Relaxed crystal structures

SrCO3 (P21/m), relaxed in r2SCAN:
{"group": "P2_1/m", "cell": {"a": 4.299, "b": 5.08, "c": 6.512, "beta": 110.55}, "sites": [["Sr", "2e", 0.3356, 0.25, 0.7276], ["C", "2e", 0.2556, 0.25, 0.254], ["O", "2e", 0.435, 0.25, 0.1317], ["O", "4f", 0.1771, 0.0307, 0.3215]]}

CaCu(CO3)2 (P-1), relaxed in r2SCAN:
{"group": "P-1", "cell": {"a": 6.118, "b": 6.216, "c": 5.843, "alpha": 48.79, "beta": 45.13, "gamma": 47.05}, "sites": [["Ca", "1a", 0, 0, 0], ["Cu", "1h", 0.5, 0.5, 0.5], ["C", "2i", 0.2153, 0.2789, 0.2358], ["O", "2i", 0.4682, 0.026, 0.2611], ["O", "2i", 0.2394, 0.522, 0.9565], ["O", "2i", 0.9197, 0.3055, 0.5042]]}

CaCu(CO3)2 (P21/c), relaxed in r2SCAN:
{"group": "P2_1/c", "cell": {"a": 8.226, "b": 4.879, "c": 6.004, "beta": 116.71}, "sites": [["Cu", "2a", 0, 0, 0], ["Ca", "2d", 0.5, 0, 0.5], ["C", "4e", 0.231, 0.4749, 0.2502], ["O", "4e", 0.2243, 0.2123, 0.2124], ["O", "4e", 0.1074, 0.6059, 0.2783], ["O", "4e", 0.3704, 0.6038, 0.261]]}
